Relaxed structures: BaHfAs2O8

Hydrostatic pressure was applied to BaHfAs2O8. The atoms and the lattice relaxed at each pressure.

BaHfAs2O8 (C2/m), relaxed in r2SCAN+D3(BJ)-ATM:
{"group": "C2/m", "cell": {"a": 8.528, "b": 5.563, "c": 7.94, "beta": 93.95}, "sites": [["As", "4i", 0.1287, 0.5, 0.2837], ["Ba", "2a", 0, 0, 0], ["Hf", "2c", 0, 0, 0.5], ["O", "4i", 0.1912, 0.5, 0.0907], ["O", "4i", 0.2356, 0, 0.5532], ["O", "8j", 0.0158, 0.2518, 0.3072]]}

BaHfAs2O8 (C2/m), at 4 GPa, relaxed in r2SCAN (doubtful: two programs disagree under PBEsol):
{"group": "C2/m", "cell": {"a": 8.158, "b": 5.543, "c": 7.797, "beta": 95.71}, "sites": [["As", "4i", 0.1161, 0.5, 0.2826], ["Ba", "2a", 0, 0, 0], ["Hf", "2c", 0, 0, 0.5], ["O", "4i", 0.1841, 0.5, 0.0897], ["O", "4i", 0.2487, 0, 0.5409], ["O", "8j", 0.0013, 0.2509, 0.6981]]}

BaHfAs2O8 (C2/m), at 4 GPa, relaxed in PBEsol (doubtful: two programs disagree under PBEsol):
{"group": "C2/m", "cell": {"a": 8.127, "b": 5.539, "c": 7.744, "beta": 95.52}, "sites": [["As", "4i", 0.1164, 0.5, 0.2809], ["Ba", "2a", 0, 0, 0], ["Hf", "2c", 0, 0, 0.5], ["O", "4i", 0.1855, 0.5, 0.0857], ["O", "4i", 0.2494, 0, 0.5389], ["O", "8j", 0.0024, 0.2491, 0.7002]]}

BaHfAs2O8 (C2/m), at 8 GPa, relaxed in r2SCAN (doubtful: two programs disagree under PBEsol):
{"group": "C2/m", "cell": {"a": 7.84, "b": 5.517, "c": 7.668, "beta": 97.3}, "sites": [["As", "4i", 0.1048, 0.5, 0.2811], ["Ba", "2a", 0, 0, 0], ["Hf", "2c", 0, 0, 0.5], ["O", "4i", 0.1781, 0.5, 0.0886], ["O", "4i", 0.2406, 0.5, 0.4687], ["O", "8j", 0.0166, 0.2498, 0.7029]]}

BaHfAs2O8 (C2/m), at 8 GPa, relaxed in PBEsol (doubtful: two programs disagree under PBEsol):
{"group": "C2/m", "cell": {"a": 7.784, "b": 5.509, "c": 7.622, "beta": 97.2}, "sites": [["As", "4i", 0.1042, 0.5, 0.2794], ["Ba", "2a", 0, 0, 0], ["Hf", "2c", 0, 0, 0.5], ["O", "4i", 0.1786, 0.5, 0.0847], ["O", "4i", 0.2388, 0.5, 0.4711], ["O", "8j", 0.0189, 0.2478, 0.7051]]}

BaHfAs2O8 (C2/m), at 16 GPa, relaxed in r2SCAN (doubtful: two programs disagree under PBEsol):
{"group": "C2/m", "cell": {"a": 7.464, "b": 5.459, "c": 7.485, "beta": 99.36}, "sites": [["As", "4i", 0.0912, 0.5, 0.2775], ["Ba", "2a", 0, 0, 0], ["Hf", "2c", 0, 0, 0.5], ["O", "4i", 0.1722, 0.5, 0.0859], ["O", "4i", 0.2285, 0.5, 0.4787], ["O", "8j", 0.0357, 0.2484, 0.71]]}

BaHfAs2O8 (C2/m), at 16 GPa, relaxed in PBEsol (doubtful: two programs disagree under PBEsol):
{"group": "C2/m", "cell": {"a": 7.397, "b": 5.441, "c": 7.451, "beta": 99.23}, "sites": [["As", "4i", 0.0901, 0.5, 0.2758], ["Ba", "2a", 0, 0, 0], ["Hf", "2c", 0, 0, 0.5], ["O", "4i", 0.1723, 0.5, 0.0822], ["O", "4i", 0.2262, 0.5, 0.4807], ["O", "8j", 0.0389, 0.2461, 0.7121]]}

BaHfAs2O8 (C2/m), at 16 GPa, relaxed in r2SCAN+D3(BJ)-ATM:
{"group": "C2/m", "cell": {"a": 7.435, "b": 5.452, "c": 7.467, "beta": 99.46}, "sites": [["As", "4i", 0.0901, 0.5, 0.2773], ["Ba", "2a", 0, 0, 0], ["Hf", "2c", 0, 0, 0.5], ["O", "4i", 0.1717, 0.5, 0.0857], ["O", "4i", 0.2276, 0.5, 0.4794], ["O", "8j", 0.0374, 0.2483, 0.7103]]}
